Relaxed structures from a DFT study of these cases:
- the reaction OH* + BuSH → SBu* + H2O (BuSH = butanethiol) on a disordered RuO2 layer on Ru(0001), with 3.8 OH per nm² (a model of ruthenium's native oxide)
- the reaction BuSH → SBu* + H* (by S-H scission; BuSH = butanethiol) on a disordered RuO2 layer on Ru(0001), with 3.8 OH per nm² (a model of ruthenium's native oxide)
- butanethiol adsorbed on a disordered RuO2 layer on Ru(0001), with 3.8 OH per nm² (a model of ruthenium's native oxide)

They can include metastable forms and reference structures, such as a clean host or a free molecule. Learned potentials proposed many of the starting structures, and made any amorphous part.

A slab (H6O35Ru91, net moment 3.8 μB), relaxed in r2SCAN+rVV10 with the first 25 atoms held:
132
Lattice="13.485 0 0 -6.7425 11.6784 0 0 0 30" pbc="T T F"
Ru 1.348 0.779 6
Ru 4.045 0.779 6
Ru 6.742 0.779 6
Ru 9.439 0.779 6
Ru 12.136 0.779 6
Ru 0 3.114 6
Ru 2.697 3.114 6
Ru 5.394 3.114 6
Ru 8.091 3.114 6
Ru 10.788 3.114 6
Ru -1.349 5.45 6
Ru 1.348 5.45 6
Ru 4.045 5.45 6
Ru 6.742 5.45 6
Ru 9.439 5.45 6
Ru -2.697 7.786 6
Ru 0 7.786 6
Ru 2.697 7.786 6
Ru 5.394 7.786 6
Ru 8.091 7.786 6
Ru -4.046 10.121 6
Ru -1.349 10.121 6
Ru 1.348 10.121 6
Ru 4.045 10.121 6
Ru 6.742 10.121 6
Ru 5.387 1.56 8.03
Ru 1.338 3.899 8.026
Ru 4.035 3.902 8.041
Ru 9.433 3.879 8.014
Ru -2.68 6.225 8.022
Ru -0.017 6.244 8.035
Ru -4.043 8.545 8.04
Ru -1.345 8.57 8.05
Ru 1.354 8.567 8.036
Ru 6.744 8.558 8.016
Ru -5.373 10.916 8.038
Ru -2.701 10.889 8.039
Ru 0.006 1.538 8.068
Ru 8.098 1.547 8.066
Ru 10.782 1.544 8.072
Ru 2.667 1.565 8.072
Ru -1.359 3.895 8.057
Ru 6.745 3.881 8.061
Ru 2.731 6.236 8.053
Ru 5.411 6.208 8.074
Ru 8.074 6.236 8.054
Ru 4.073 8.59 8.067
Ru -0.001 10.893 8.06
Ru 2.714 10.888 8.103
Ru 5.393 10.913 8.069
Ru 9.44 5.42 10.034
Ru 1.346 5.528 10.029
Ru 6.684 0.755 10.113
Ru 4.034 0.872 10.102
Ru 5.386 3.087 10.107
Ru 8.094 3.058 10.113
Ru 10.742 3.093 10.057
Ru -0.031 3.188 10.075
Ru 2.603 3.169 10.136
Ru 6.775 5.359 10.147
Ru -2.687 7.738 10.086
Ru 5.431 7.696 10.144
Ru -0.014 7.797 10.114
Ru 2.777 7.792 10.101
Ru 8.167 7.78 10.126
Ru 1.251 10.029 10.148
Ru -3.992 10.065 10.104
Ru 6.825 10.254 10.063
Ru 1.31 0.83 10.218
Ru 12.167 0.811 10.182
Ru 9.433 0.851 10.201
Ru -1.302 5.44 10.168
Ru 4.103 5.455 10.16
Ru -1.3 10.126 10.158
Ru 4.257 10.05 10.284
O 2.612 10.769 11.384
O -0.588 4.278 11.768
O -2.717 9.89 11.818
O 6.574 0.576 12.037
O 3.988 1.312 11.978
O 8.876 2.188 11.951
O 9.506 5.12 11.952
O 1.194 6.093 11.998
O 5.701 7.388 12.044
O 2.243 3.473 12.103
O 8.461 7.659 12.122
O 2.993 7.962 12.073
O 11.893 1.109 12.203
Ru 6.825 8.925 12.242
O 5.082 9.957 12.235
O 1.295 1.016 12.252
Ru 4.114 3.272 12.344
O 6.885 4.799 12.286
Ru -3.916 11.508 12.345
O 4.16 5.29 12.4
Ru 6.524 11.359 12.379
Ru 6.851 2.476 12.458
Ru -2.989 8.044 12.629
Ru -2.149 5.512 12.708
Ru -0.27 7.497 12.678
Ru 1.695 9.374 12.667
Ru -0.801 10.446 12.787
O -5.399 10.261 12.909
Ru 0.862 4.555 13.151
O 10.996 3.68 13.299
Ru 8.253 5.87 13.253
Ru 2.67 6.452 13.253
Ru 5.793 5.987 13.485
O 5.333 2.749 13.56
O -1.426 8.709 13.588
Ru 12.064 2.099 13.814
Ru 9.312 2.794 13.772
O -0.539 5.835 13.786
O -3.388 6.547 13.816
O 1.306 7.833 13.821
O 0.771 10.566 13.793
O -2.446 11.259 13.859
O 0.117 3.022 14.029
H 4.539 0.474 14.149
H 7.74 0.779 14.124
O 7.645 1.749 14.231
O 8.436 4.298 14.342
O 7.139 7.055 14.316
O 12.902 0.3 14.384
O 4.283 6.989 14.422
O 2.276 4.913 14.598
H 5.492 11.432 14.82
O 10.543 1.93 14.886
H 6.389 4.178 15.023
O 5.668 4.826 14.987
H 4.228 6.597 15.306
H 1.849 5.23 15.405

A slab (C4H16O35Ru91S, net moment 4 μB), relaxed in r2SCAN+rVV10 with the first 25 atoms held:
147
Lattice="13.485 0 0 -6.7425 11.6784 0 0 0 30" pbc="T T F"
Ru 1.348 0.779 6
Ru 4.045 0.779 6
Ru 6.742 0.779 6
Ru 9.44 0.779 6
Ru 12.136 0.779 6
Ru 0 3.114 6
Ru 2.697 3.114 6
Ru 5.394 3.114 6
Ru 8.091 3.114 6
Ru 10.788 3.114 6
Ru -1.348 5.45 6
Ru 1.348 5.45 6
Ru 4.045 5.45 6
Ru 6.742 5.45 6
Ru 9.44 5.45 6
Ru -2.697 7.786 6
Ru 0 7.786 6
Ru 2.697 7.786 6
Ru 5.394 7.786 6
Ru 8.091 7.786 6
Ru -4.045 10.121 6
Ru -1.348 10.121 6
Ru 1.348 10.121 6
Ru 4.045 10.121 6
Ru 6.742 10.121 6
Ru 5.384 1.561 8.031
Ru 1.337 3.899 8.026
Ru 4.034 3.902 8.039
Ru 9.432 3.879 8.013
Ru -2.68 6.225 8.022
Ru -0.019 6.244 8.033
Ru -4.043 8.544 8.04
Ru -1.348 8.567 8.047
Ru 1.356 8.571 8.045
Ru 6.744 8.558 8.016
Ru -5.375 10.917 8.034
Ru -2.702 10.891 8.034
Ru 0.005 1.54 8.068
Ru 8.098 1.548 8.064
Ru 10.782 1.545 8.073
Ru 2.667 1.566 8.073
Ru -1.36 3.897 8.058
Ru 6.744 3.881 8.06
Ru 2.73 6.239 8.054
Ru 5.411 6.209 8.075
Ru 8.074 6.236 8.054
Ru 4.072 8.589 8.069
Ru 0.004 10.891 8.065
Ru 2.713 10.888 8.101
Ru 5.393 10.914 8.065
Ru 9.439 5.42 10.035
Ru 1.344 5.529 10.028
Ru 6.682 0.755 10.108
Ru 4.033 0.869 10.102
Ru 5.386 3.089 10.106
Ru 8.091 3.058 10.112
Ru 10.741 3.094 10.058
Ru -0.033 3.189 10.076
Ru 2.601 3.169 10.137
Ru 6.774 5.358 10.146
Ru -2.692 7.736 10.087
Ru 5.429 7.696 10.145
Ru -0.013 7.8 10.115
Ru 2.776 7.791 10.108
Ru 8.166 7.778 10.125
Ru -3.986 10.064 10.1
Ru -1.305 10.133 10.143
Ru 6.826 10.251 10.057
Ru 1.308 0.833 10.221
Ru 12.164 0.81 10.179
Ru 9.432 0.851 10.197
Ru -1.304 5.444 10.171
Ru 4.103 5.455 10.16
Ru 1.246 10.024 10.175
Ru 4.257 10.052 10.277
O 2.618 10.783 11.378
O -0.6 4.282 11.773
O -2.758 9.872 11.821
O 8.872 2.178 11.949
O 6.573 0.572 12.026
O 3.984 1.316 11.976
O 9.503 5.115 11.953
O 1.184 6.099 11.995
O 5.7 7.391 12.05
O 2.233 3.481 12.102
O 8.453 7.646 12.124
O 2.979 7.961 12.076
O 11.895 1.106 12.201
Ru 6.836 8.924 12.236
O 5.094 9.951 12.21
O 1.295 1.025 12.255
Ru 4.104 3.279 12.34
O 6.882 4.797 12.28
Ru -3.919 11.511 12.346
O 4.151 5.295 12.4
Ru 6.533 11.364 12.376
Ru 6.845 2.473 12.451
Ru -3.01 8.028 12.631
Ru -2.148 5.507 12.717
Ru -0.275 7.523 12.671
Ru -0.847 10.424 12.747
Ru 1.729 9.427 12.763
O -5.394 10.259 12.913
Ru 0.85 4.559 13.152
Ru 2.649 6.448 13.249
O 10.985 3.682 13.314
Ru 8.251 5.86 13.258
Ru 5.792 5.976 13.479
O 5.325 2.745 13.552
O -1.449 8.705 13.588
Ru 12.061 2.099 13.81
Ru 9.304 2.779 13.77
O -0.542 5.844 13.791
O -3.397 6.534 13.828
O 1.282 7.849 13.847
O 0.655 10.594 13.83
O -2.448 11.263 13.857
O 0.113 3.025 14.034
H 4.559 0.482 14.112
H 7.697 0.763 14.098
O 7.633 1.734 14.226
O 8.424 4.282 14.344
O 7.136 7.038 14.327
O 12.905 0.305 14.381
S 3.447 10.038 14.411
O 4.277 6.951 14.464
H 4.068 8.824 14.461
O 2.262 4.909 14.604
H 5.434 11.446 14.729
O 10.536 1.91 14.884
H 6.376 4.158 15.019
O 5.663 4.815 14.988
H 4.229 6.462 15.301
H 1.814 5.233 15.398
H 1.757 9.172 15.871
C 2.563 9.893 16.005
H 2.121 10.878 16.163
H 5.362 10.404 16.529
H 3.88 8.497 16.981
C 3.498 9.511 17.143
C 4.665 10.465 17.371
H 4.294 11.496 17.392
H 2.885 9.466 18.051
H 5.82 9.132 18.629
C 5.423 10.15 18.652
H 6.263 10.83 18.792
H 4.772 10.235 19.525

A slab (C4H16O35Ru91S, net moment 3.9 μB), relaxed in r2SCAN+rVV10 with the first 25 atoms held:
147
Lattice="13.485 0 0 -6.7425 11.6784 0 0 0 30" pbc="T T F"
Ru 1.348 0.779 6
Ru 4.045 0.779 6
Ru 6.742 0.779 6
Ru 9.44 0.779 6
Ru 12.136 0.779 6
Ru 0 3.114 6
Ru 2.697 3.114 6
Ru 5.394 3.114 6
Ru 8.091 3.114 6
Ru 10.788 3.114 6
Ru -1.348 5.45 6
Ru 1.348 5.45 6
Ru 4.045 5.45 6
Ru 6.742 5.45 6
Ru 9.44 5.45 6
Ru -2.697 7.786 6
Ru 0 7.786 6
Ru 2.697 7.786 6
Ru 5.394 7.786 6
Ru 8.091 7.786 6
Ru -4.045 10.121 6
Ru -1.348 10.121 6
Ru 1.348 10.121 6
Ru 4.045 10.121 6
Ru 6.742 10.121 6
Ru 5.384 1.561 8.03
Ru 1.337 3.899 8.026
Ru 4.034 3.902 8.039
Ru 9.433 3.879 8.014
Ru -2.68 6.225 8.023
Ru -0.019 6.244 8.032
Ru -4.043 8.544 8.041
Ru -1.348 8.567 8.046
Ru 1.357 8.572 8.046
Ru 6.744 8.559 8.016
Ru -5.375 10.917 8.034
Ru -2.702 10.892 8.034
Ru 0.005 1.54 8.067
Ru 8.098 1.548 8.064
Ru 10.782 1.545 8.073
Ru 2.667 1.566 8.073
Ru -1.36 3.897 8.059
Ru 6.744 3.881 8.06
Ru 2.73 6.239 8.054
Ru 5.411 6.208 8.075
Ru 8.073 6.236 8.054
Ru 4.071 8.589 8.069
Ru 0.005 10.891 8.066
Ru 2.713 10.887 8.102
Ru 5.393 10.914 8.066
Ru 9.438 5.419 10.036
Ru 1.344 5.529 10.027
Ru 6.681 0.755 10.107
Ru 4.033 0.869 10.102
Ru 5.384 3.089 10.106
Ru 8.094 3.058 10.112
Ru 10.742 3.094 10.059
Ru -0.033 3.189 10.076
Ru 2.601 3.17 10.136
Ru 6.774 5.357 10.146
Ru -2.692 7.735 10.088
Ru 5.429 7.696 10.144
Ru -0.013 7.8 10.111
Ru 2.776 7.792 10.11
Ru 8.166 7.778 10.124
Ru -3.986 10.063 10.101
Ru -1.306 10.134 10.141
Ru 6.826 10.251 10.058
Ru 1.308 0.834 10.218
Ru 12.164 0.81 10.18
Ru 9.431 0.85 10.198
Ru -1.303 5.444 10.172
Ru 4.103 5.456 10.16
Ru 1.246 10.022 10.18
Ru 4.256 10.052 10.279
O 2.618 10.784 11.382
O -0.6 4.28 11.772
O -2.764 9.871 11.822
O 8.868 2.178 11.948
O 6.569 0.579 12.024
O 3.982 1.318 11.977
O 9.5 5.113 11.954
O 1.187 6.095 11.992
O 5.701 7.389 12.047
O 2.234 3.48 12.103
O 8.452 7.645 12.123
O 2.978 7.967 12.078
O 11.893 1.102 12.202
Ru 6.834 8.923 12.236
O 5.093 9.947 12.212
O 1.292 1.023 12.252
Ru 4.105 3.281 12.341
O 6.881 4.795 12.283
Ru -3.92 11.513 12.347
O 4.151 5.298 12.401
Ru 6.531 11.361 12.377
Ru 6.842 2.48 12.452
Ru -3.015 8.028 12.631
Ru -2.151 5.506 12.716
Ru -0.279 7.517 12.655
Ru -0.854 10.426 12.74
Ru 1.729 9.43 12.779
O -5.394 10.258 12.912
Ru 0.85 4.557 13.152
Ru 2.65 6.45 13.248
O 10.984 3.679 13.31
Ru 8.249 5.86 13.26
Ru 5.79 5.977 13.481
O 5.322 2.748 13.556
O -1.446 8.704 13.581
Ru 12.061 2.098 13.809
Ru 9.302 2.781 13.768
O -0.543 5.842 13.785
O -3.398 6.534 13.829
O 1.268 7.842 13.83
O 0.651 10.611 13.823
O -2.447 11.262 13.856
O 0.112 3.026 14.035
H 4.56 0.482 14.112
H 7.69 0.766 14.088
O 7.629 1.737 14.224
O 8.422 4.282 14.345
O 7.136 7.04 14.325
O 12.91 0.306 14.382
S 3.438 10.074 14.437
O 4.279 6.962 14.461
H 4.062 8.866 14.546
O 2.269 4.905 14.599
H 5.443 11.437 14.727
O 10.534 1.907 14.877
H 6.362 4.151 15.016
O 5.661 4.821 14.992
H 4.232 6.484 15.304
H 1.835 5.221 15.403
H 0.131 9.172 15.685
H 2.369 7.974 15.989
H 1.915 10.914 16.018
C 2.657 10.117 16.092
H 0.176 6.753 16.164
C 0.514 8.83 16.647
C 2.039 8.813 16.608
H 3.457 10.48 16.74
H -1.152 7.493 17.036
C -0.064 7.459 16.964
H 0.186 9.562 17.394
H 2.427 8.623 17.614
H 0.325 7.065 17.907

A slab (C4H16O35Ru91S, net moment 3.8 μB), relaxed in r2SCAN+rVV10 with the first 25 atoms held:
147
Lattice="13.485 0 0 -6.7425 11.6784 0 0 0 30" pbc="T T F"
Ru 1.348 0.779 6
Ru 4.045 0.779 6
Ru 6.742 0.779 6
Ru 9.44 0.779 6
Ru 12.136 0.779 6
Ru 0 3.114 6
Ru 2.697 3.114 6
Ru 5.394 3.114 6
Ru 8.091 3.114 6
Ru 10.788 3.114 6
Ru -1.348 5.45 6
Ru 1.348 5.45 6
Ru 4.045 5.45 6
Ru 6.742 5.45 6
Ru 9.44 5.45 6
Ru -2.697 7.786 6
Ru 0 7.786 6
Ru 2.697 7.786 6
Ru 5.394 7.786 6
Ru 8.091 7.786 6
Ru -4.045 10.121 6
Ru -1.348 10.121 6
Ru 1.348 10.121 6
Ru 4.045 10.121 6
Ru 6.742 10.121 6
Ru 5.384 1.561 8.032
Ru 1.337 3.899 8.027
Ru 4.035 3.903 8.04
Ru 9.433 3.878 8.012
Ru -2.68 6.225 8.02
Ru -0.018 6.244 8.033
Ru 8.073 6.236 8.049
Ru -4.041 8.546 8.037
Ru -1.347 8.566 8.045
Ru 6.742 8.561 8.016
Ru -5.381 10.915 8.039
Ru -2.704 10.893 8.033
Ru 0.004 1.541 8.068
Ru 8.098 1.548 8.065
Ru 10.784 1.544 8.076
Ru 2.668 1.565 8.072
Ru -1.36 3.897 8.058
Ru 6.744 3.882 8.061
Ru 2.729 6.239 8.054
Ru 5.409 6.21 8.074
Ru 1.354 8.57 8.05
Ru 4.071 8.588 8.065
Ru 0.006 10.893 8.066
Ru 2.714 10.889 8.111
Ru 5.398 10.914 8.066
Ru 9.439 5.42 10.03
Ru 1.345 5.53 10.03
Ru 6.682 0.756 10.113
Ru 4.031 0.872 10.11
Ru 5.386 3.092 10.106
Ru 8.093 3.059 10.113
Ru 10.742 3.093 10.061
Ru -0.032 3.188 10.076
Ru 2.606 3.169 10.134
Ru 6.775 5.361 10.145
Ru -2.689 7.737 10.082
Ru 5.432 7.705 10.134
Ru -0.019 7.801 10.117
Ru 2.776 7.799 10.11
Ru 8.171 7.779 10.111
Ru -3.996 10.069 10.097
Ru -1.308 10.128 10.137
Ru 6.821 10.234 10.071
Ru 1.31 0.825 10.207
Ru 12.168 0.815 10.185
Ru 9.431 0.859 10.201
Ru -1.301 5.444 10.167
Ru 4.104 5.461 10.161
Ru 1.239 10.026 10.183
Ru 4.214 10.06 10.238
O 2.617 10.803 11.374
O -0.579 4.299 11.768
O -2.752 9.864 11.817
O 9.519 5.12 11.945
O 6.579 0.561 12.031
O 3.996 1.328 11.981
O 8.882 2.174 11.952
O 1.19 6.13 11.993
O 5.745 7.388 12.035
O 2.247 3.489 12.1
O 8.493 7.657 12.106
O 2.973 8.023 12.083
O 11.935 1.109 12.211
O 1.315 1.004 12.251
Ru 4.12 3.287 12.34
O 6.896 4.792 12.277
Ru 6.902 8.896 12.268
O 5.105 9.931 12.251
O 4.162 5.31 12.389
Ru 6.576 11.382 12.408
Ru -3.891 11.505 12.355
Ru 6.858 2.461 12.459
Ru -2.996 8.024 12.631
Ru -2.129 5.513 12.709
Ru -0.279 7.534 12.685
Ru -0.861 10.407 12.738
Ru 1.715 9.462 12.819
O -5.353 10.263 12.951
Ru 0.873 4.582 13.145
H 4.501 9.814 13.075
Ru 8.266 5.858 13.247
Ru 2.669 6.483 13.243
O 11.001 3.674 13.269
Ru 5.803 5.98 13.469
O 5.341 2.756 13.555
O -1.454 8.705 13.611
Ru 12.086 2.119 13.814
Ru 9.327 2.784 13.772
O -0.528 5.848 13.793
O -3.382 6.529 13.825
O 1.292 7.864 13.863
O 0.579 10.585 13.871
O -2.456 11.259 13.861
O 0.137 3.052 14.028
H 4.56 0.475 14.121
H 7.74 0.774 14.156
O 7.659 1.749 14.238
O 8.442 4.29 14.331
O 7.149 7.062 14.298
O 12.941 0.333 14.403
O 4.297 6.959 14.419
S 3.278 10.36 14.382
O 2.285 4.941 14.591
H 5.484 11.468 14.775
O 10.579 1.972 14.903
H 6.397 4.183 15.028
O 5.681 4.836 14.99
H 4.245 6.502 15.273
H 1.845 5.263 15.389
H 2.786 8.418 15.693
H 5.298 8.871 15.683
C 3.228 9.388 15.92
C 4.639 9.24 16.476
H 2.568 9.91 16.615
H 5.023 10.22 16.785
H 6.703 7.555 17.256
H 4.217 7.332 17.379
C 4.704 8.276 17.657
C 6.14 7.999 18.08
H 6.646 8.923 18.37
H 4.125 8.676 18.496
H 6.181 7.314 18.927

A slab (C4H16O35Ru91S, net moment 4 μB), relaxed in r2SCAN+rVV10 with the first 25 atoms held:
147
Lattice="13.485 0 0 -6.7425 11.6784 0 0 0 30" pbc="T T F"
Ru 1.348 0.779 6
Ru 4.045 0.779 6
Ru 6.742 0.779 6
Ru 9.44 0.779 6
Ru 12.136 0.779 6
Ru 0 3.114 6
Ru 2.697 3.114 6
Ru 5.394 3.114 6
Ru 8.091 3.114 6
Ru 10.788 3.114 6
Ru -1.348 5.45 6
Ru 1.348 5.45 6
Ru 4.045 5.45 6
Ru 6.742 5.45 6
Ru 9.44 5.45 6
Ru -2.697 7.786 6
Ru 0 7.786 6
Ru 2.697 7.786 6
Ru 5.394 7.786 6
Ru 8.091 7.786 6
Ru -4.045 10.121 6
Ru -1.348 10.121 6
Ru 1.348 10.121 6
Ru 4.045 10.121 6
Ru 6.742 10.121 6
Ru 5.384 1.561 8.031
Ru 1.337 3.899 8.026
Ru 4.034 3.902 8.039
Ru 9.432 3.879 8.013
Ru -2.68 6.225 8.022
Ru -0.019 6.244 8.033
Ru -4.043 8.544 8.04
Ru -1.348 8.567 8.047
Ru 1.356 8.571 8.045
Ru 6.744 8.558 8.016
Ru -5.375 10.917 8.035
Ru -2.702 10.891 8.034
Ru 0.005 1.54 8.068
Ru 8.098 1.548 8.063
Ru 10.782 1.545 8.073
Ru 2.666 1.566 8.073
Ru -1.36 3.897 8.058
Ru 6.744 3.882 8.06
Ru 2.73 6.239 8.054
Ru 5.411 6.209 8.075
Ru 8.074 6.237 8.054
Ru 4.072 8.589 8.069
Ru 0.005 10.891 8.066
Ru 2.713 10.888 8.101
Ru 5.393 10.914 8.066
Ru 9.439 5.42 10.035
Ru 1.344 5.529 10.028
Ru 6.683 0.755 10.108
Ru 4.033 0.869 10.101
Ru 5.386 3.089 10.106
Ru 8.091 3.058 10.11
Ru 10.741 3.094 10.058
Ru -0.034 3.188 10.076
Ru 2.601 3.169 10.136
Ru 6.774 5.358 10.145
Ru -2.692 7.736 10.087
Ru 5.429 7.696 10.145
Ru -0.013 7.8 10.114
Ru 2.776 7.791 10.109
Ru 8.166 7.779 10.124
Ru -3.986 10.064 10.101
Ru -1.305 10.132 10.143
Ru 6.825 10.251 10.058
Ru 1.307 0.833 10.222
Ru 12.164 0.81 10.18
Ru 9.431 0.851 10.197
Ru -1.304 5.443 10.171
Ru 4.103 5.455 10.16
Ru 1.247 10.023 10.177
Ru 4.256 10.053 10.278
O 2.618 10.783 11.381
O -0.598 4.283 11.772
O -2.756 9.872 11.821
O 8.872 2.178 11.946
O 6.575 0.573 12.027
O 3.983 1.315 11.976
O 9.505 5.116 11.952
O 1.186 6.1 11.994
O 5.701 7.39 12.05
O 2.232 3.481 12.102
O 8.454 7.647 12.123
O 2.981 7.961 12.077
O 11.892 1.103 12.202
Ru 6.835 8.925 12.237
O 5.093 9.952 12.212
O 1.294 1.024 12.257
Ru 4.104 3.279 12.34
O 6.884 4.795 12.28
Ru -3.919 11.51 12.346
Ru 6.845 2.477 12.448
O 4.151 5.295 12.399
Ru 6.532 11.363 12.378
Ru -3.008 8.028 12.631
Ru -2.147 5.508 12.715
Ru -0.274 7.524 12.669
Ru -0.846 10.423 12.748
Ru 1.732 9.428 12.767
O -5.393 10.259 12.912
Ru 0.85 4.56 13.151
Ru 2.65 6.448 13.248
O 10.987 3.679 13.303
Ru 8.252 5.859 13.257
Ru 5.793 5.974 13.478
O 5.325 2.745 13.55
O -1.448 8.705 13.59
Ru 12.064 2.099 13.808
Ru 9.306 2.781 13.766
O -0.542 5.846 13.789
O -3.396 6.534 13.827
O 1.281 7.846 13.845
O 0.656 10.589 13.834
O -2.446 11.263 13.857
O 0.112 3.031 14.039
H 4.562 0.483 14.11
H 7.697 0.765 14.073
O 7.631 1.734 14.219
O 8.426 4.281 14.344
O 7.135 7.036 14.326
O 12.907 0.306 14.384
H 4.086 8.807 14.426
S 3.449 10.011 14.447
O 4.279 6.951 14.462
O 2.265 4.907 14.602
H 5.445 11.44 14.744
O 10.541 1.92 14.881
H 6.384 4.16 15.017
O 5.666 4.811 14.986
H 4.232 6.473 15.305
H 1.82 5.229 15.398
H 1.682 9.192 15.853
H 8.411 0.048 15.971
C 2.579 9.781 16.044
H 3.259 9.203 16.674
C 2.252 11.124 16.672
H 9.916 0.004 16.864
H 0.548 10.39 17.754
H 7.23 1.218 17.879
C 1.458 10.962 17.964
C 7.835 0.63 18.573
H 2.039 10.371 18.68
H 8.73 1.212 18.804
H 7.266 0.509 19.496

A slab (C4H16O35Ru91S, net moment 3.9 μB), relaxed in r2SCAN+rVV10 with the first 25 atoms held:
147
Lattice="13.485 0 0 -6.7425 11.6784 0 0 0 30" pbc="T T F"
Ru 1.348 0.779 6
Ru 4.045 0.779 6
Ru 6.742 0.779 6
Ru 9.44 0.779 6
Ru 12.136 0.779 6
Ru 0 3.114 6
Ru 2.697 3.114 6
Ru 5.394 3.114 6
Ru 8.091 3.114 6
Ru 10.788 3.114 6
Ru -1.348 5.45 6
Ru 1.348 5.45 6
Ru 4.045 5.45 6
Ru 6.742 5.45 6
Ru 9.44 5.45 6
Ru -2.697 7.786 6
Ru 0 7.786 6
Ru 2.697 7.786 6
Ru 5.394 7.786 6
Ru 8.091 7.786 6
Ru -4.045 10.121 6
Ru -1.348 10.121 6
Ru 1.348 10.121 6
Ru 4.045 10.121 6
Ru 6.742 10.121 6
Ru 5.384 1.56 8.031
Ru 1.337 3.899 8.026
Ru 4.034 3.902 8.039
Ru 9.432 3.879 8.014
Ru -2.68 6.225 8.022
Ru -0.019 6.243 8.032
Ru -4.043 8.544 8.04
Ru -1.348 8.567 8.046
Ru 1.357 8.571 8.046
Ru 6.744 8.558 8.015
Ru -5.374 10.917 8.034
Ru -2.702 10.891 8.034
Ru 0.005 1.54 8.067
Ru 8.098 1.548 8.064
Ru 10.782 1.546 8.073
Ru 2.668 1.566 8.073
Ru -1.36 3.897 8.058
Ru 6.744 3.881 8.06
Ru 2.73 6.239 8.054
Ru 5.411 6.208 8.075
Ru 8.074 6.236 8.054
Ru 4.071 8.589 8.069
Ru 0.005 10.89 8.067
Ru 2.713 10.888 8.102
Ru 5.393 10.914 8.065
Ru 9.439 5.42 10.036
Ru 1.344 5.529 10.027
Ru 6.682 0.755 10.109
Ru 4.033 0.87 10.104
Ru 5.388 3.088 10.108
Ru 8.091 3.057 10.111
Ru 10.742 3.094 10.059
Ru -0.034 3.188 10.076
Ru 2.601 3.17 10.137
Ru 6.773 5.358 10.146
Ru -2.691 7.736 10.087
Ru 5.429 7.696 10.145
Ru -0.012 7.799 10.112
Ru 2.777 7.792 10.11
Ru 8.167 7.777 10.124
Ru -3.988 10.064 10.099
Ru -1.306 10.131 10.144
Ru 6.825 10.253 10.056
Ru 1.308 0.834 10.216
Ru 12.165 0.809 10.18
Ru 9.431 0.851 10.198
Ru -1.304 5.443 10.172
Ru 4.104 5.456 10.16
Ru 1.247 10.022 10.18
Ru 4.257 10.052 10.278
O 2.618 10.786 11.382
O -0.599 4.281 11.772
O -2.757 9.871 11.821
O 8.868 2.18 11.948
O 6.572 0.577 12.027
O 3.982 1.32 11.978
O 9.501 5.114 11.953
O 1.187 6.098 11.991
O 5.703 7.39 12.048
O 2.233 3.482 12.104
O 8.453 7.643 12.123
O 2.978 7.973 12.078
O 1.294 1.024 12.25
O 11.894 1.102 12.202
Ru 6.839 8.923 12.232
O 5.097 9.945 12.207
Ru 4.105 3.284 12.34
O 6.88 4.797 12.285
Ru -3.918 11.513 12.344
O 4.151 5.299 12.402
Ru 6.533 11.361 12.375
Ru 6.841 2.481 12.452
Ru -3.013 8.028 12.631
Ru -2.15 5.506 12.716
Ru -0.276 7.521 12.658
Ru -0.852 10.427 12.748
Ru 1.73 9.437 12.78
O -5.391 10.259 12.91
Ru 0.85 4.561 13.152
Ru 2.651 6.456 13.246
O 10.985 3.678 13.307
Ru 8.25 5.858 13.261
Ru 5.791 5.982 13.482
O 5.322 2.751 13.556
O -1.447 8.704 13.583
Ru 12.065 2.098 13.808
Ru 9.303 2.779 13.769
O -0.543 5.846 13.787
O -3.396 6.534 13.828
O 1.275 7.844 13.832
O 0.644 10.599 13.839
O -2.45 11.263 13.856
O 0.112 3.032 14.04
H 4.556 0.483 14.112
H 7.687 0.765 14.087
O 7.63 1.735 14.227
O 8.427 4.281 14.348
O 7.14 7.038 14.329
O 12.923 0.31 14.381
S 3.456 10.101 14.416
O 4.275 6.968 14.464
O 2.262 4.919 14.604
H 4.007 8.867 14.608
H 5.461 11.437 14.727
O 10.54 1.913 14.882
H 6.368 4.163 15.023
O 5.658 4.824 14.992
H 4.225 6.478 15.3
H 1.814 5.249 15.394
H 1.014 8.939 15.867
H 2.036 11.212 15.918
C 2.648 10.316 16.039
H 2.454 8.25 16.6
C 1.83 9.152 16.559
H 3.465 10.57 16.721
H -0.42 8.101 17.813
C 1.268 9.453 17.945
H 0.662 10.364 17.893
C 0.423 8.303 18.476
H 1.014 7.387 18.554
H 2.089 9.666 18.638
H 0.026 8.526 19.467
